Relaxed structures: bilayer GeBi2Te4

The layers stand free in vacuum.

One layer alone (2 Bi, 1 Ge and 4 Te atoms), relaxed in r2SCAN+rVV10:
7
Lattice="4.3271 0 0 -2.1636 3.7474 0 0 0 43.2" pbc="T T F"
Te 2.164 1.249 23.109
Bi 0 2.498 24.845
Te 0 0 26.947
Ge 2.164 1.249 28.602
Te 0 2.498 30.256
Bi 0 0 32.357
Te 2.164 1.249 34.094
